Relaxed structures: amorphous Ta50La44Hf6 oxide

A learned potential made each cell by melting and quenching, and DFT then relaxed it at 0 K.

A cell of the glass, with its volume free (Hf2La15O69Ta17), relaxed in r2SCAN+rVV10:
103
Lattice="11.4698 0 0 0 11.4698 0 0 0 11.4698" pbc="T T T"
La 9.787 10.837 0.052
O 8.635 8.69 0.357
O 5.255 0.049 0.511
Ta 6.997 1.137 0.471
La 6.121 9.273 0.519
O 2.73 6.578 0.618
O 8.713 1.962 0.701
Ta 4.745 3.366 0.833
O 11.355 8.98 0.802
O 3.514 1.871 0.973
O 8.839 6.327 1.057
O 2.777 10.718 1.141
O 5.469 5.082 1.447
O 7.719 11.084 1.415
O 10.91 0.694 1.551
O 11.225 3.562 1.568
Ta 10.046 7.89 1.586
O 4.447 7.974 1.926
O 6.108 2.205 2.038
O 3.151 4.156 2.006
La 1.897 8.755 2.129
Ta 10.049 2.199 2.211
Ta 3.747 6.009 2.188
O 11.182 6.748 2.58
O 8.483 3.537 2.816
O 5.84 10.014 2.82
La 4.389 0.401 2.935
La 7.248 5.6 2.908
O 9.561 8.873 3.038
O 2.35 6.402 3.354
La 0.744 4.537 3.546
O 8.947 1.165 3.621
O 3.475 9.818 3.631
O 6.893 7.868 3.714
O 4.908 6.375 3.758
Ta 4.912 8.545 3.848
O 11.111 2.396 3.918
La 7.979 10.488 3.94
Ta 7.4 2.52 4.118
O 6.261 3.932 4.385
O 1.085 8.798 4.428
O 6.435 0.894 4.578
La 10.566 7.489 4.87
O 10.529 5.055 5.002
O 2.278 3.807 5.129
O 8.119 6.146 5.082
O 3.68 1.071 5.16
O 3.696 8.039 5.392
O 6.013 9.371 5.398
Ta 10.356 1.547 5.55
O 8.741 2.928 5.507
O 8.776 8.84 5.548
O 10.223 11.223 5.461
La 3.856 5.535 5.81
Ta 7.179 7.753 5.76
Ta 1.923 8.487 6.064
Ta 2.77 2.274 6.234
O 0.673 1.814 6.335
Ta 9.087 4.919 6.374
O 1.733 6.621 6.418
O 5.759 6.763 6.576
O 0.137 8.578 6.944
La 5.274 11.322 6.859
O 4.122 3.422 6.965
O 9.713 6.611 7.022
O 7.508 4.592 7.283
O 2.48 9.89 7.322
O 9.696 1.533 7.441
O 7.711 10.905 7.352
O 7.494 8.136 7.676
La 9.514 9.321 7.743
O 2.781 1.22 7.797
O 10.3 4.252 7.855
O 4.843 9.19 7.94
O 6.437 1.52 7.951
La 0.179 6.474 8.447
Ta 8.199 0.848 8.51
La 0.645 0.851 8.618
Hf 5.779 7.561 8.563
La 5.943 3.691 8.743
O 4.669 5.868 8.751
O 2.157 7.735 9.108
Ta 3.189 9.406 9.078
O 9.901 11.187 9.22
O 8.206 2.623 9.437
Ta 9.656 3.846 9.571
O 1.689 5.126 9.631
O 9.834 7.773 9.597
O 4.317 10.967 9.699
O 7.959 5.086 9.938
O 11.015 2.636 10.051
Hf 3.244 6.248 10.136
O 1.926 10.469 10.084
O 4.364 8.17 10.221
O 7.548 0.18 10.301
O 6.908 7.499 10.29
O 2.045 1.549 10.416
O 10.381 5.389 10.455
Ta 8.642 6.732 10.624
O 3.925 4.279 10.842
O 5.893 2.545 10.968
Ta 3.273 0.269 11.136
La 1.408 3.56 11.331

A cell of the glass, with its volume free (Hf2La14O65Ta16), relaxed in r2SCAN+rVV10:
97
Lattice="11.3918 0 0 0 11.3918 0 0 0 11.3918" pbc="T T T"
O 9.037 4.521 0.129
O 4.562 5.804 0.137
O 1.941 4.953 0.165
O 7.369 6.752 0.164
O 8.826 10.318 0.284
La 0.611 7.317 0.415
O 9.71 7.86 0.506
Ta 10.605 10.921 0.585
O 6.515 9.054 0.729
Ta 7.914 3.219 0.87
O 0.425 9.644 1.149
O 4.24 3.392 1.282
O 6.335 2.126 1.599
Ta 3.162 4.933 1.603
La 6.795 11.161 1.674
O 2.999 7.035 1.803
La 5.713 7.117 1.795
La 0.029 3.322 1.851
O 10.862 0.699 1.995
O 6.982 4.614 1.982
La 8.94 6.092 2.006
O 11.141 5.697 2.093
O 4.494 11.166 2.18
O 9.058 2.858 2.338
O 2.052 4.202 2.91
O 7.632 7.87 3.013
Hf 5.6 3.44 3.081
O 4.595 5.205 3.114
O 8.91 10.492 3.089
O 0.86 7.954 3.246
Ta 2.727 7.913 3.492
La 0.31 10.37 3.626
Ta 3.695 0.28 3.749
O 2.688 9.773 3.757
O 4.196 2.153 3.909
O 6.858 0.718 4.05
O 1.871 0.809 3.98
O 4.659 7.751 4.007
O 11.246 2.876 4.11
Ta 8.431 9.074 4.146
La 9.169 1.811 4.463
O 8.95 5.679 4.492
O 6.923 3.702 4.599
O 10.087 8.436 4.616
La 11.306 6.327 4.75
O 2.526 6.657 4.917
La 1.945 2.989 5.075
O 4.539 10.991 5.265
O 7.088 9.578 5.382
O 10.475 11.37 5.382
Ta 4.526 6.456 5.523
O 6.473 6.468 5.717
Ta 6.372 0.118 5.797
Ta 7.764 4.926 5.782
O 4.295 4.614 5.937
O 9.085 3.452 6.199
O 0.396 4.5 6.335
O 8.164 0.395 6.531
O 5.747 1.838 6.518
O 0.361 7.49 6.825
O 4.177 7.468 7.019
O 9.048 5.763 7.235
Ta 10.069 10.791 7.152
O 3.062 2.706 7.292
O 9.335 9.064 7.305
Ta 4.889 3.27 7.414
O 6.586 4.39 7.42
Ta 10.382 4.104 7.529
O 5.913 10.608 7.533
La 6.807 8.493 7.627
O 0.443 10.461 7.565
La 1.912 8.685 7.958
O 11.351 2.527 8.206
Hf 10.338 7.302 8.26
O 9.529 0.449 8.673
O 3.928 4.739 8.81
O 9.057 3.288 8.93
O 10.958 5.39 8.857
La 7.072 0.527 9.017
O 5.297 2.386 9.088
O 5.872 6.944 9.212
La 1.88 3.466 9.4
O 8.606 7.454 9.362
O 0.195 8.121 9.525
La 7.723 5.232 9.555
O 7.369 9.652 9.582
Ta 10.191 1.96 9.815
Ta 4.248 6.313 9.766
O 2.875 7.552 9.815
O 11.28 0.355 10.487
O 3.203 2.157 10.652
O 0.03 2.919 10.842
O 6.503 3.594 10.855
O 5.742 0.591 10.996
Ta 8.054 8.51 11.02
O 8.73 1.709 11.123
Ta 5.005 2.298 11.083

A cell of the glass, with its volume free (Hf2La15O69Ta17), relaxed in r2SCAN+rVV10:
103
Lattice="11.2693 0 0 0 11.2693 0 0 0 11.2693" pbc="T T T"
Ta 4.828 1.912 0.075
Ta 11.073 3.257 0.118
Ta 0.864 6.741 0.276
O 7.252 8.27 0.279
O 7.925 10.815 0.268
O 11.121 1.454 0.388
O 10.33 10.044 0.387
O 4.152 3.725 0.639
O 3.502 9.455 0.694
O 1.503 4.148 0.786
O 6.819 5.283 0.819
La 1.184 10.747 0.894
La 5.806 10.033 1.056
O 3.307 1.262 1.211
O 2.623 6.246 1.325
O 1.27 8.342 1.393
O 6.046 1.273 1.62
O 10.225 3.678 1.715
La 9.082 5.722 1.782
Ta 3.356 7.952 1.857
Hf 9.179 10.167 2.013
O 0.175 6.121 2.078
O 5.167 7.894 2.445
O 9.172 8.154 2.503
La 5.585 4.612 2.681
Ta 1.743 4.805 2.738
O 8.931 0.952 2.808
O 7.23 10.326 2.957
Ta 3.304 1.175 3.148
O 10.808 10.305 3.119
Ta 7.11 1.167 3.219
O 1.738 2.995 3.168
O 4.297 10.864 3.186
O 1.651 0.326 3.289
O 3.447 5.232 3.378
O 4.618 2.625 3.506
O 7.519 5.858 3.53
O 7.277 3.007 3.592
O 2.695 8.232 3.588
La 0.094 8.191 3.871
La 7.039 8.153 4.029
La 11.026 1.538 4.125
O 1.054 5.496 4.391
O 10.087 3.791 4.869
O 6.292 0.826 4.967
O 3.494 1.207 5.207
O 5.326 4.482 5.257
O 9.156 8.953 5.344
La 3.36 10.009 5.33
La 3.294 6.405 5.435
Ta 5.023 2.576 5.468
La 7.977 4.555 5.493
O 5.046 8.261 5.507
O 10.147 6.407 5.816
O 1.695 8.385 5.922
O 0.544 0.107 6.031
O 9.035 0.783 5.98
O 1.055 2.921 6.036
Ta 0.206 4.573 6.022
O 7.366 6.977 6.195
O 6.758 2.621 6.447
Ta 9.087 7.746 6.761
O 6.282 10.179 6.833
Ta 7.229 0.527 6.908
O 1.602 5.632 6.916
O 4.09 2.854 7.072
Ta 10.317 11.095 7.144
Hf 5.953 8.202 7.4
O 4.065 7.112 7.563
O 10.448 9.209 7.647
O 10.591 4.347 7.727
O 3.471 10.821 7.721
La 1.979 1.631 7.806
La 1.007 7.62 7.975
O 7.963 4.661 8.172
O 7.841 8.397 8.16
O 8.545 11.016 8.214
O 9.985 6.828 8.371
O 10.956 0.886 8.481
O 6.601 1.278 8.487
La 5.832 3.615 8.543
Ta 9.509 5.078 9.12
O 5.998 6.455 9.053
O 5.1 8.843 9.226
O 3.997 4.975 9.268
Ta 3.956 6.981 9.462
O 2.67 8.497 9.485
Ta 3.603 10.253 9.478
O 3.742 2.46 9.781
O 1.279 3.25 9.752
La 9.207 8.845 10.024
O 2.088 11.193 9.973
O 2.146 6.091 10.126
La 8.398 1.195 10.155
O 9.533 3.347 10.169
O 8.492 6.323 10.389
O 0.109 7.937 10.358
O 4.879 0.132 10.49
Ta 2.806 4.083 10.498
O 6.435 2.65 10.669
O 10.82 5.394 10.816
Ta 6.641 6.669 10.865
O 4.703 7.036 11.25

A cell of the glass, with its volume free (Hf2La15O69Ta17), relaxed in r2SCAN+rVV10:
103
Lattice="11.419 0 0 0 11.419 0 0 0 11.419" pbc="T T T"
O 7.547 8.02 0.023
O 10.704 7.658 0.112
O 9.162 5.1 0.293
O 1.995 8.085 0.336
Ta 2.44 6.283 0.392
O 11.237 0.17 0.631
O 6.27 5.512 0.733
O 1.035 5.094 0.764
O 5.019 7.957 1.39
O 9.603 9.682 1.404
O 8.426 1.501 1.491
O 3.992 3.068 1.64
O 2.658 10.921 1.629
Ta 2.895 1.405 1.716
Ta 10.257 1.76 1.8
O 1.175 2.063 1.789
La 0.718 9.591 1.776
O 5.123 0.384 2.04
O 3.272 5.971 2.085
La 10.637 5.776 2.22
La 6.362 2.533 2.307
O 7.005 9.859 2.397
O 10.345 3.351 2.677
O 8.604 6.514 2.916
O 11.15 8.018 3.141
O 2.823 8.479 3.117
O 10.36 0.325 3.235
Ta 4.331 7.436 3.176
La 8.802 8.803 3.525
Ta 5.935 10.781 3.558
O 3.106 1.667 3.731
La 2.51 4.143 3.751
O 5.779 5.913 3.817
O 7.635 3.535 3.939
O 6.679 1.021 4.122
O 0.599 5.548 4.212
O 5.444 8.559 4.28
O 1.234 10.394 4.272
Hf 7.777 5.475 4.354
O 4.196 10.735 4.482
O 3.369 6.439 4.7
Ta 2.605 0.211 4.833
La 1.322 7.951 4.925
Ta 10.899 11.412 5.004
O 0.893 1.327 5.124
O 7.281 10.121 5.081
O 4.344 3.762 5.359
O 7.693 7.294 5.398
O 10.162 9.7 5.4
O 9.531 5.239 5.583
Hf 4.99 5.698 5.704
La 7.592 2.219 5.871
O 1.48 3.804 5.907
O 9.688 1.01 6.065
Ta 0.016 5.052 6.068
O 6.798 4.796 6.247
Ta 6.578 8.709 6.184
O 2.8 0.417 6.694
O 5.279 1.584 6.778
O 0.682 6.598 6.797
O 2.663 8.972 6.76
O 5.332 7.346 6.863
O 0.402 10.886 7.048
Ta 4.388 3.313 7.327
O 5.673 10.035 7.273
La 0.848 2.081 7.404
O 3.926 5.209 7.469
O 10.928 4.013 7.645
O 7.908 8.567 7.579
La 8.225 6.127 7.691
La 9.349 10.472 7.756
Ta 2.072 10.35 7.923
O 7.426 0.606 7.966
Ta 5.503 0.243 8.138
O 3.058 2.614 8.347
La 3.449 7.279 8.466
O 5.62 3.426 8.709
O 3.792 10.742 8.841
O 10.255 6.623 8.955
O 1.512 8.773 9.012
O 10.275 0.972 9.11
O 8.499 3.992 9.337
O 1.354 11.371 9.494
O 10.333 9.289 9.625
O 6.831 6.148 9.72
Ta 0.103 7.688 9.814
O 1.043 2.702 9.914
O 1.413 6.23 9.883
O 5.713 0.631 10.007
La 10.925 4.428 10.06
O 4.873 8.345 10.093
La 8.073 1.44 10.295
Ta 0.197 1.096 10.432
O 8.236 10.559 10.394
La 4.227 3.218 10.605
O 3.989 5.889 10.726
Ta 7.576 4.733 10.852
Ta 9.071 9.115 11.191
O 3.283 1.262 11.25
O 10.283 2.422 11.34
O 6.679 3.084 11.325
Ta 5.835 7.162 11.255
La 4.298 10.488 11.28

A cell of the glass, with its volume free (Hf2La14O65Ta16), relaxed in r2SCAN+rVV10:
97
Lattice="11.2971 0 0 0 11.2971 0 0 0 11.2971" pbc="T T T"
O 0.633 3.968 0.031
Ta 0.393 10.64 0.207
O 8.643 4.907 0.422
O 1.264 0.976 0.562
La 2.622 8.041 0.784
Ta 7.054 5.851 0.932
O 7.02 7.775 1.013
La 5.805 10.641 1.1
O 10.086 11.207 1.125
O 2.465 5.665 1.302
O 5.49 5.273 1.714
La 10.945 5.399 1.686
O 1.008 9.707 1.761
O 6.006 1.42 1.931
O 3.619 10.495 1.968
O 8.128 9.624 2.233
O 0.462 7.356 2.347
La 2.349 1.108 2.7
O 8.056 6.27 2.813
O 9.788 3.573 2.855
O 5.693 9.259 3.089
O 3.041 8.03 3.2
Ta 7.273 8.122 3.157
O 3.962 2.858 3.322
O 1.239 4.08 3.309
La 3.842 5.169 3.254
La 9.49 11.205 3.471
Ta 5.693 2.002 3.624
O 6.674 3.64 3.629
Ta 0.967 8.666 3.62
O 0.177 1.557 3.842
Ta 3.929 9.709 3.774
O 2.016 10.29 4.086
O 4.407 0.393 4.173
O 7.44 0.986 4.222
Hf 8.353 4.586 4.196
O 5.765 7.013 4.225
O 10.611 9.292 4.229
Ta 11.154 3.386 4.286
O 10.288 5.301 4.613
O 8.172 8.466 4.694
O 1.055 7.558 5.177
O 8.913 2.981 5.376
O 5.003 4.789 5.557
O 4.135 9.428 5.619
O 5.748 2.115 5.748
O 7.778 5.751 5.746
O 9.522 0.475 5.809
La 10.005 7.401 5.83
Ta 5.957 6.56 6.043
Ta 7.916 1.404 6.077
O 0.595 3.558 6.131
O 6.694 10.919 6.335
La 4.196 0.238 6.692
Ta 5.579 3.641 6.975
O 4.373 7.006 7.011
La 2.411 8.363 6.962
O 1.736 10.524 6.999
O 6.819 8.014 7.061
O 9.385 9.344 7.345
O 7.32 2.805 7.511
Ta 7.581 9.727 7.522
La 11.079 0.033 7.639
O 4.088 3.009 7.828
O 6.178 5.296 7.8
O 0.236 7.812 7.924
O 8.287 0.458 8.024
Ta 0.412 4 7.952
O 4.121 9.608 8.341
O 10.419 5.328 8.384
O 5.594 0.761 8.703
O 11.277 2.406 8.705
O 1.912 4.646 8.789
O 2.946 0.832 8.893
La 8.083 4.792 9.211
La 5.279 7.527 9.242
O 7.059 9.438 9.303
Ta 7.293 1.427 9.422
Ta 10.794 7.29 9.545
O 8.951 7.173 9.737
Hf 4.281 2.217 9.76
O 8.762 2.651 9.767
O 10.741 0.042 9.943
O 6.151 2.967 9.901
Ta 3.543 10.569 9.854
O 3.261 6.591 10.211
O 1.917 9.8 10.403
O 6.45 5.918 10.453
O 10.804 8.825 10.708
Ta 2.267 5.001 10.804
O 0.619 6.412 10.754
O 7.58 0.332 10.901
O 3.44 3.562 10.939
O 4.504 9.169 10.929
O 4.332 0.618 11.031
La 10.448 2.189 11.149
La 8.601 9.399 11.123

A cell of the glass, with its volume free (Hf2La15O69Ta17), relaxed in r2SCAN+rVV10:
103
Lattice="11.4003 0 0 0 11.4003 0 0 0 11.4003" pbc="T T T"
Ta 4.877 4.392 0.061
O 4.991 8.999 0.058
Ta 1.002 2.135 0.213
O 1.956 0.311 0.33
O 9.65 10.577 0.27
O 0.837 3.993 0.533
O 2.255 8.669 0.454
La 6.465 10.888 0.47
Ta 9.535 0.927 0.814
O 6.469 3.552 1.108
O 5.928 6.534 1.179
O 9.333 3.285 1.297
O 4.146 11.067 1.303
La 10.717 5.567 1.613
La 3.552 7.228 1.604
O 11.187 1.375 1.756
O 4.151 4.281 1.844
O 2.198 2.26 1.949
O 11.358 7.984 1.938
O 7.32 9.238 1.917
O 8.763 6.868 1.962
Ta 2.723 0.334 2.276
O 8.651 0.631 2.494
Ta 7.117 7.414 2.472
O 1.876 5.57 2.563
O 1.35 10.417 2.605
Ta 2.595 3.964 3.078
O 5.059 8.176 3.208
La 5.914 3.326 3.34
O 4.059 1.637 3.378
Ta 0.601 8.794 3.445
O 10.001 4.549 3.709
O 7.152 5.445 3.655
La 10.306 2.13 3.829
O 2.464 8.277 3.889
La 8.27 10.198 3.981
O 3.402 10.74 4.008
O 7.547 8.058 4.279
O 10.622 9.789 4.27
O 6.359 1.119 4.425
O 1.315 3.461 4.36
O 3.953 4.315 4.398
O 8.044 2.951 4.726
O 0.146 7.299 4.691
Ta 4.143 8.828 4.702
Ta 8.503 4.804 4.78
Ta 4.487 0.623 5
O 0.652 1.033 4.957
O 5.458 10.185 5.283
O 9.153 0.635 5.411
O 9.278 6.219 5.835
O 4.673 7.397 5.807
O 3.157 1.555 5.972
Ta 7.443 1.252 6.137
Ta 1.22 2.514 6.151
O 10.834 3.091 6.324
O 7.084 4.811 6.324
Ta 10.688 7.476 6.38
La 7.094 7.236 6.456
La 11.223 10.9 6.486
O 3.293 9.585 6.635
O 5.499 1.038 6.746
La 3.976 5.236 6.665
O 9.391 8.815 6.758
O 0.754 8.738 6.891
O 7.616 10.987 7.103
O 2.217 3.791 7.337
O 7.818 2.584 7.352
O 0.992 1.283 7.611
O 11.047 6.528 7.933
La 5.458 10.331 7.943
O 5.206 3.498 8.027
O 2.498 6.7 7.997
Ta 2.433 8.572 7.99
O 5.677 6.002 8.102
Ta 6.896 4.313 8.241
O 6.937 8.538 8.241
La 10.158 2.265 8.518
O 8.226 5.897 8.528
O 10.015 11.18 8.48
La 3.485 1.892 8.556
Hf 8.633 9.771 8.651
O 4.031 8.719 9.123
O 10.733 4.449 9.283
O 1.65 9.622 9.397
O 8.192 3.365 9.501
Ta 9.844 6.153 9.553
O 4.312 0.028 9.696
La 1.551 5.012 9.671
O 9.516 8.18 9.655
O 1.659 2.584 9.9
O 7.204 10.441 9.86
La 5.961 7.315 10.067
O 6.415 4.792 10.306
O 4.161 2.972 10.647
O 10.708 1.711 10.753
O 0.008 6.615 10.762
Hf 3.346 10.009 10.819
O 3.781 5.842 10.877
O 8.961 5.391 11.136
La 11.391 9.02 11.136
O 7.927 1.589 11.334
Ta 8.032 3.642 11.393
